Relaxed structures: amorphous Hf54Nb36Y10 oxide

A learned potential made each cell by melting and quenching, and DFT then relaxed it at 0 K.

A cell of the glass, with its volume free (Hf17Nb11O66Y3), relaxed in r2SCAN+rVV10:
97
Lattice="10.9188 0 0 0 10.9188 0 0 0 10.9188" pbc="T T T"
O 0.752 7.703 0.063
O 5.9 5.378 0.419
Y 7.448 10.469 0.417
O 6.243 1.572 0.626
O 8.972 5.995 0.635
Hf 6.832 3.515 0.658
O 3.338 7.662 0.861
O 2.187 10.416 0.926
Nb 0.664 9.24 1.012
O 3.184 2.041 1.178
O 0.269 4.876 1.244
Hf 7.146 6.714 1.213
O 9.749 9.706 1.166
O 0.59 1.937 1.276
O 5.253 10.244 1.42
O 8.637 3.26 1.509
O 3.02 5.248 1.468
Hf 1.863 3.63 1.734
O 7.487 8.736 1.911
Hf 9.692 1.594 2.004
Hf 4.795 1.346 2.112
O 5.494 7.309 2.382
O 5.528 3.159 2.529
Hf 9.546 4.971 2.48
Nb 3.578 6.866 2.55
O 8.178 0.34 2.717
O 7.468 5.233 2.686
O 0.681 8.565 2.752
O 9.514 7.142 3.058
Hf 5.829 9.178 3.115
Hf 9.209 9.178 3.101
O 3.663 8.85 3.261
O 10.633 0.08 3.369
O 10.173 3.031 3.416
O 3.289 0.676 3.627
O 4.416 5.423 3.583
O 5.75 0.289 3.733
O 1.934 3.716 3.741
O 2.212 6.61 3.97
Hf 6.137 4.396 4.062
O 10.592 5.295 4.308
Hf 0.3 7.233 4.344
O 7.428 2.81 4.403
O 7.526 9.052 4.398
Nb 7.39 1.006 4.587
Nb 3.413 10.173 4.715
O 10.172 8.953 4.956
Nb 0.207 3.495 5.109
Hf 3.086 4.979 5.135
O 6.509 6.227 5.087
O 5.158 8.831 5.151
O 1.686 9.792 5.223
Nb 10.887 10.894 5.239
O 9.06 0.54 5.376
O 0.799 1.622 5.461
O 4.781 3.849 5.573
Nb 6.729 7.901 5.827
O 6.538 0.782 6.187
O 1.473 4.375 6.34
O 0.514 7.224 6.388
O 3.855 0.022 6.486
O 9.944 3.411 6.479
O 3.815 6.109 6.513
O 8.548 7.684 6.524
O 7.22 4.278 6.978
Hf 5.363 5.029 7.239
Nb 10.161 8.239 7.244
O 6.614 9.316 7.345
O 10.524 10.176 7.367
O 6.267 6.871 7.616
O 2.689 2.606 7.68
Nb 3.805 1.221 7.904
Hf 6.927 0.301 8.057
O 8.566 1.529 8.102
Hf 8.573 3.559 8.12
O 5.501 1.692 8.423
Hf 1.194 3.847 8.504
O 4.548 4.546 8.887
O 10.042 7.455 8.904
Nb 6.133 8.243 8.938
O 0.299 1.914 9.021
O 10.193 4.532 8.987
Nb 9.926 0.44 9.241
O 8.39 10.175 9.216
O 3.12 0.337 9.428
O 1.555 5.627 9.376
O 4.397 7.829 9.397
O 5.818 10.137 9.602
O 7.552 3.593 9.792
O 0.422 10.505 10.152
O 2.01 3.309 10.322
Y 3.607 5.784 10.292
Hf 10.649 6.054 10.311
O 7.168 7.851 10.396
Hf 1.718 1.298 10.651
Y 3.899 9.557 10.776
O 9.177 1.05 10.914

A cell of the glass, with its volume free (Hf17Nb11O66Y3), relaxed in r2SCAN+rVV10:
97
Lattice="10.7196 0 0 0 10.7196 0 0 0 10.7196" pbc="T T T"
O 1.615 0.929 0.203
O 7.558 5.341 0.322
O 9.362 1.539 0.602
Y 0.19 8.187 0.581
Hf 8.738 3.623 0.735
Hf 3.168 4.002 0.684
O 5.02 4.858 0.802
O 6.723 7.53 0.975
O 1.217 3.352 1.207
O 7.623 10.335 1.234
Nb 0.416 1.39 1.425
O 3.75 2.336 1.417
Y 5.487 9.194 1.71
O 0.095 10.152 1.889
Hf 6.349 5.723 2.063
O 9.376 7.948 2.145
O 9.893 5.27 2.2
O 1.847 8.001 2.201
O 3.601 10.268 2.249
O 7.503 3.85 2.354
O 2.54 5.149 2.401
O 10.069 2.8 2.634
O 4.619 7.077 2.709
Nb 8.588 9.705 2.681
Nb 0.693 4.348 2.866
O 1.454 1.288 3.097
Hf 3.853 1.463 3.142
O 5.885 1.417 3.208
Hf 1.904 9.86 3.256
Nb 2.869 6.845 3.353
O 7.703 6.315 3.536
O 6.973 9.197 3.474
O 8.975 0.487 3.668
O 5.603 4.536 3.714
Nb 9.448 6.718 3.698
Nb 6.783 2.92 3.839
O 0.776 6.165 3.862
O 3.393 3.11 4.108
Hf 10.37 1.721 4.512
O 0.682 3.67 4.648
O 2.677 8.403 4.566
O 9.363 8.468 4.571
O 3.243 0.179 4.697
O 0.491 10.392 4.713
O 8.306 2.631 4.917
O 2.942 5.725 5.084
Nb 4.279 4.216 5.379
O 9.627 5.613 5.399
O 5.84 2.876 5.589
Y 7.45 9.171 5.693
O 5.347 8.532 5.905
Hf 1.055 5.518 6.041
O 0.63 7.485 6.09
Hf 3.632 9.564 6.114
Nb 0.104 9.223 6.189
O 7.1 0.497 6.303
O 10.267 1.533 6.414
O 5.386 5.392 6.361
O 7.466 7.049 6.373
O 3.372 3.419 6.778
Nb 7.281 2.173 6.932
Nb 8.514 5.627 7.005
O 9.278 9.43 7.066
O 8.49 3.743 7.245
O 1.72 9.839 7.161
O 4.537 0.215 7.311
Hf 5.623 7.025 7.428
O 0.423 4.196 7.482
O 1.864 6.245 7.936
O 3.932 8.331 7.9
O 9.761 6.458 8.002
O 5.867 2.763 8.135
Hf 3.802 2.066 8.192
Hf 10.399 2.345 8.175
O 1.749 1.829 8.296
O 8.378 1.551 8.438
O 7.155 5.742 8.585
O 6.586 8.349 8.724
O 4.698 6.063 9.055
Nb 5.041 9.792 9.063
Hf 1.632 10.623 9.126
O 10.425 0.419 9.177
Hf 0.377 5.391 9.234
Hf 3.032 7.129 9.344
O 3.626 0.358 9.523
O 3.96 3.454 9.627
O 6.42 0.06 9.716
Hf 5.964 4.3 9.697
O 10.098 3.717 9.836
O 1.667 8.684 9.792
Hf 8.473 0.206 10.013
Hf 7.894 7.225 10.072
O 8.997 8.971 10.174
O 9.883 6.496 10.426
O 7.194 2.929 10.488
O 1.997 5.726 10.483
O 4.408 8.675 10.455

A cell of the glass, with its volume free (Hf17Nb12O70Y4), relaxed in r2SCAN+rVV10:
103
Lattice="11.0139 0 0 0 11.0139 0 0 0 11.0139" pbc="T T T"
O 8.205 3.445 0.246
Nb 8.718 1.702 0.337
Hf 3.861 4.838 0.543
O 10.303 6.212 0.51
O 5.243 6.278 0.475
Hf 1.276 2.159 0.589
O 7.372 8.599 0.616
O 0.947 9.329 0.577
O 2.374 0.363 0.723
O 10.489 1.163 0.838
Nb 9.161 8.008 0.906
O 5.179 10.063 0.86
O 8.038 6.089 1.248
O 0.893 3.999 1.396
O 5.785 3.961 1.425
Hf 7.193 10.225 1.945
O 7.917 1.206 1.985
O 9.276 9.688 2.013
Nb 4.051 11.009 2.047
O 4.42 1.767 2.101
O 3.33 4.13 2.417
Y 0.576 10.559 2.368
O 1.542 1.867 2.559
Nb 9.367 5.47 2.563
O 10.025 7.433 2.65
O 9.156 3.675 2.776
Nb 5.134 3.411 3.134
O 2.783 10.219 3.217
O 5.546 10.708 3.25
Nb 1.572 3.641 3.272
O 7.066 8.592 3.271
O 0.247 5.106 3.522
O 2.04 7.549 3.759
O 10.482 0.803 3.947
O 5.76 4.945 3.986
Y 8.572 1.885 4.071
O 6.364 2.249 4.094
O 8.425 6.082 4.054
O 7.886 10.709 4.281
Y 9.297 8.681 4.361
O 0.481 9.568 4.407
O 2.527 4.852 4.644
O 4.042 2.875 4.801
Nb 1.235 6.305 4.811
O 4.576 8.714 4.802
Nb 6.277 9.497 4.761
O 1.187 2.635 4.905
Hf 2.614 9.077 5.069
Hf 7.17 5.225 5.361
Nb 0.266 0.282 5.561
O 8.385 3.585 5.554
O 10.519 6.842 5.57
Hf 5.582 1.951 5.946
O 7.544 8.527 5.883
O 2.071 10.971 5.887
O 5.452 10.926 6.116
Hf 2.548 3.398 6.196
O 2.035 7.328 6.298
O 0.909 4.894 6.447
O 10.251 10.043 6.549
O 10.366 1.638 6.748
O 6.147 3.819 6.725
O 6.185 6.463 6.693
O 7.365 1.472 7.027
O 3.8 1.779 7.003
O 8.508 5.715 7.012
O 3.301 9.115 7.179
Nb 10.493 5.792 7.287
Hf 8.138 3.289 7.592
O 3.673 4.281 7.705
Hf 7.702 7.576 7.7
Hf 4.153 10.766 7.76
O 1.648 2.607 8.001
O 10.046 3.989 8.022
O 9.751 7.581 7.968
Hf 5.419 5.279 8.161
Hf 2.493 7.559 8.287
O 8.126 9.601 8.336
Nb 10.934 2.102 8.497
Hf 10.145 9.509 8.521
O 4.235 6.802 8.748
Hf 7.111 0.31 8.784
O 0.805 6.135 8.759
O 1.068 8.966 8.751
O 5.619 9.867 8.79
O 5.446 1.485 8.89
Hf 3.768 2.588 9
O 7.205 4.353 8.999
O 8.839 1.784 9.134
O 2.948 0.538 9.222
O 0.205 0.325 9.259
O 6.845 6.794 9.367
O 4.959 4.174 9.937
O 3.229 8.829 9.997
O 0.127 3.178 10.153
Nb 1.877 10.068 10.215
Y 5.389 8.223 10.439
O 9.778 8.746 10.383
Hf 0.641 5.195 10.627
O 2.808 3.134 10.702
O 7.58 0.238 10.769
Hf 6.866 5.006 10.944
O 2.373 5.987 11.001

A cell of the glass, with its volume free (Hf17Nb11O66Y3), relaxed in r2SCAN+rVV10:
97
Lattice="10.7082 0 0 0 10.7082 0 0 0 10.7082" pbc="T T T"
O 3.524 3.776 0.244
O 5.844 1.976 0.405
Hf 0.35 1.01 0.596
O 8.876 1.491 0.634
O 1.463 5.506 0.572
O 5.475 5.488 0.638
O 5.444 9.612 0.642
O 3.339 7.06 0.688
Hf 6.987 0.098 0.784
O 9.307 4.175 0.913
Nb 3.473 5.194 1.367
Hf 9.511 8.743 1.463
Nb 0.367 4.253 1.66
O 0.025 10.235 1.817
Hf 4.448 8.562 1.89
Hf 7.155 5.919 1.959
O 0.063 2.41 2.175
O 8.777 7.002 2.231
Hf 5.423 2.584 2.31
Nb 8.611 2.574 2.341
O 7.178 3.892 2.325
O 7.811 9.576 2.258
O 0.441 7.664 2.443
O 2.784 9.576 2.44
O 7.042 1.341 2.524
O 3.794 1.538 2.523
O 2.176 4.317 2.634
O 4.585 4.455 2.815
O 5.851 7.239 2.751
O 10.38 4.998 3.156
O 3.332 7.222 3.353
Nb 1.759 8.235 3.607
O 5.077 9.628 3.603
Hf 3.336 0.24 3.966
O 8.891 2.409 4.111
Hf 9.719 6.708 4.079
O 7.73 5.834 4.169
Hf 7.171 9.448 4.18
Hf 3.176 3.771 4.393
O 9.104 8.629 4.471
O 5.048 2.559 4.58
O 1.684 9.847 4.65
O 2.287 1.881 4.755
Hf 4.914 7 4.814
O 0.789 7.404 5.046
O 7.394 0.396 5.081
O 3.57 5.51 5.151
O 6.509 8.147 5.565
O 1.285 4.367 5.654
O 4.241 0.169 5.886
O 10.484 1.149 5.916
Nb 7.627 5.355 6.045
O 9.554 5.837 5.961
Hf 8.525 1.643 6.097
O 5.77 5.594 6.115
Y 10.63 9.442 6.059
O 7.854 3.606 6.242
Nb 4.755 1.868 6.387
Hf 1.174 2.476 6.42
O 4.028 7.741 6.377
O 3.513 3.302 6.484
O 6.465 1.761 7.118
O 8.853 10.375 7.083
Hf 0.41 5.399 7.275
Y 3.782 5.544 7.37
O 10.357 3.487 7.508
Y 5.551 8.792 7.549
O 1.438 9.444 7.575
O 10.137 7.622 7.662
O 1.909 1.408 7.961
O 7.656 6.077 7.974
O 2.016 4.234 8.251
O 8.607 1.877 8.465
O 4.357 1.963 8.546
O 1.874 6.688 8.518
O 7.735 8.655 8.495
O 4.03 9.923 8.593
O 5.234 4.29 8.675
O 5.17 6.932 8.767
Nb 2.309 10.327 8.87
Nb 8.714 10.634 8.908
O 9.976 5.426 9.036
Nb 8.91 7.271 8.976
Hf 6.271 2.349 9.145
O 6.863 0.355 9.416
Hf 2.616 2.733 9.406
Hf 9.497 3.513 9.447
O 10.514 0.155 9.506
O 7.49 3.931 9.648
Nb 6.249 5.631 9.553
Nb 1.534 7.23 10.231
O 2.009 9.001 10.329
O 0.585 2.993 10.359
O 2.221 0.981 10.491
O 10.356 7.658 10.473
O 7.692 6.526 10.624
O 8.522 9.587 10.621

A cell of the glass, with its volume free (Hf17Nb11O66Y3), relaxed in r2SCAN+rVV10:
97
Lattice="10.7663 0 0 0 10.7663 0 0 0 10.7663" pbc="T T T"
Nb 0.337 2.502 0.033
O 8.227 8.779 0.087
O 5.667 9.101 0.183
O 3.186 10.212 0.296
Hf 5.463 3.092 0.365
O 7.77 6.01 0.449
Nb 1.713 9.172 0.376
O 2.436 7.457 0.459
O 9.916 4.25 0.619
O 4.822 1.166 0.789
O 10.579 7.065 0.883
O 3.713 3.753 1.035
Hf 8.905 10.523 1.029
O 1.733 5.159 1.095
O 4.599 6.3 1.216
Nb 8.388 7.399 1.605
Nb 5.533 10.278 1.553
Hf 8.104 4.317 1.77
O 0.948 2.617 1.852
O 6.429 2.96 2.188
O 1.334 9.052 2.216
O 7.224 10.629 2.199
Hf 1.42 6.812 2.312
O 9.373 8.906 2.343
O 9.005 2.73 2.412
O 6.872 7.764 2.562
O 10.245 0.327 2.715
Hf 2.552 3.519 2.788
O 9.046 5.941 2.805
O 4.686 9.231 2.861
Hf 5.168 6.774 2.992
O 6.488 5.163 3.128
O 4.201 2.393 3.439
O 3.063 7.214 3.436
Hf 10.394 2.181 3.631
O 4.071 4.814 3.731
O 1.465 5.155 3.744
Nb 5.628 3.513 3.812
Nb 10.571 9.466 3.847
O 0.309 7.584 3.975
O 1.632 2.28 4.261
Y 3.431 9.191 4.619
O 9.829 3.841 4.795
O 1.305 10.211 4.811
Y 10.109 5.919 5.046
O 7.03 3.273 5.131
Hf 2.891 5.862 5.126
O 9.267 1.48 5.166
O 4.904 6.811 5.159
O 9.299 9.477 5.193
O 3.708 0.41 5.386
O 6.623 0.278 5.528
Hf 1.863 1.106 6.054
Nb 8.556 3.35 6.225
O 2.856 7.682 6.194
Hf 8.397 0.149 6.373
O 5.028 9.14 6.358
O 3.435 4.512 6.546
O 1.166 5.768 6.502
O 5.124 2.301 6.584
O 8.812 5.142 6.7
Nb 5.132 0.426 6.763
O 0.981 2.727 6.773
Nb 5.046 7.353 7.103
O 5.833 5.593 7.248
O 0.396 0.14 7.283
O 10.756 8.11 7.438
O 8.989 1.938 7.553
O 3.083 1.033 7.727
Hf 1.7 4.172 7.767
O 6.937 0.49 7.937
Hf 4.967 3.835 7.879
Hf 1.82 7.384 7.857
O 7.157 3.564 7.982
O 8.761 9.746 8.235
O 6.565 7.797 8.278
O 3.816 6.972 8.529
Nb 10.635 9.657 8.479
O 4.898 10.303 8.694
Y 7.387 5.653 8.939
O 3.214 3.829 9.041
O 1.746 9.012 9.049
Hf 7.75 1.98 9.198
O 1.589 5.916 9.238
O 9.543 6.161 9.159
O 5.332 2.182 9.308
Hf 6.828 9.57 9.316
O 0.404 3.749 9.362
Hf 3.684 0.868 9.633
O 5.35 4.812 9.842
O 1.734 1.488 10.182
Nb 10.718 5.629 10.398
O 7.364 0.422 10.485
O 9.572 1.487 10.478
O 10.682 9.871 10.54
Hf 3.449 5.545 10.572
O 7.474 3.414 10.67

A cell of the glass, with its volume free (Hf17Nb11O66Y3), relaxed in r2SCAN+rVV10:
97
Lattice="10.8592 0 0 0 10.8592 0 0 0 10.8592" pbc="T T T"
O 6.62 6.921 0.045
Hf 7.916 0.458 0.112
O 3.384 2.503 0.29
O 9.317 3.804 0.309
Hf 2.442 4.309 0.355
O 9.729 10.571 0.548
Hf 0.889 7.13 0.671
O 9.796 7.671 0.895
O 3.361 0.073 1.127
O 6.393 4.195 1.054
O 1.053 9.179 1.139
O 1.127 3.198 1.442
O 3.949 5.078 1.415
Y 5.343 2.186 1.487
O 2.795 7.462 1.467
O 4.872 8.883 1.499
O 7.606 1.778 1.571
Hf 1.996 1.471 1.897
O 1.308 5.615 2.027
Hf 8.257 3.624 2.059
Hf 2.98 9.316 2.249
Hf 10.133 9.533 2.251
O 0.772 0.09 2.805
O 3.738 2.202 2.963
O 9.794 2.685 3.008
O 9.434 5.335 2.951
Hf 3.128 6.154 3.033
O 8.401 8.386 3.121
Hf 0.414 4.141 3.204
O 0.047 8.154 3.544
O 9.146 10.785 3.547
O 6.994 3.381 3.691
O 1.333 2.29 3.837
O 3.885 10.184 3.847
O 2.568 7.936 4.027
O 2.311 4.669 4.128
O 4.854 6.099 4.053
Nb 9.215 6.9 4.105
O 6.556 0.593 4.337
Hf 10.514 1.232 4.355
Hf 7.785 9.754 4.656
Hf 3.153 2.732 4.838
O 6.052 8.729 4.802
O 7.632 6.318 4.901
Nb 6.78 2.225 5.13
O 10.854 4.063 5.2
O 10.793 6.532 5.236
Nb 1.026 8.295 5.319
O 0.477 10.153 5.322
O 8.748 2.031 5.436
Nb 5.799 6.7 5.504
O 5.038 2.87 5.639
O 8.981 8.373 5.623
Nb 4.367 9.642 5.557
O 2.878 1.04 5.779
Nb 1.128 5.046 6.313
O 0.022 1.604 6.362
O 2.6 9.365 6.399
O 2.063 6.764 6.463
O 8.361 10.557 6.539
O 2.664 3.919 6.562
O 4.614 7.882 6.553
O 5.683 5.401 6.721
O 5.332 10.684 6.718
Hf 1.53 0.366 7.084
O 7.067 2.028 7.182
O 0.218 8.333 7.175
Nb 9.145 1.511 7.351
Nb 9.352 9.092 7.481
Y 4.564 3.839 7.781
O 0.294 4.899 7.913
O 10.421 10.848 8.14
Y 2.886 7.967 8.218
O 7.851 8.193 8.215
Hf 6.077 0.624 8.428
O 2.043 1.755 8.42
O 9.5 2.943 8.482
O 4.61 1.851 8.631
O 2.178 10.121 8.834
O 8.09 0.677 9.017
O 6.181 4.536 9.269
O 8.934 5.889 9.384
O 9.839 8.844 9.404
O 4.772 9.914 9.357
Nb 10.034 4.479 9.569
O 3.668 4.792 9.657
Hf 3.145 0.898 9.813
O 1.387 7.914 9.808
O 4.445 7.239 9.862
Hf 0.539 9.954 10.089
Hf 8.437 7.673 10.187
O 0.769 5.25 10.415
O 5.958 0.909 10.604
Nb 5.418 5.353 10.633
Nb 5.424 8.661 10.657
O 1.288 0.836 10.828
O 7.291 9.351 10.826
